Relaxed surfaces of LuSeCl (Pmmn)

Miller indices refer to the conventional cell with roughly a = 3.9 Å, b = 5.6 Å, c = 7.5 Å. A slab's termination, or an adsorbate's site, needn't be the most stable one. Unless it was free, the lattice is the bulk crystal's, which may come from another functional.

A (001) slab (4 Cl, 4 Lu and 4 Se atoms), relaxed in r2SCAN+D4:
12
Lattice="3.9267 0 0 0 5.5185 0 0 0 28.5198" pbc="T T F"
Cl 2.945 4.139 7.607
Lu 0.982 4.139 9.316
Se 0.982 1.38 9.584
Se 2.945 4.139 11.323
Lu 2.945 1.38 11.591
Cl 0.982 1.38 13.299
Cl 2.945 4.139 15.221
Lu 0.982 4.139 16.929
Se 0.982 1.38 17.197
Se 2.945 4.139 18.935
Lu 2.945 1.38 19.204
Cl 0.982 1.38 20.913
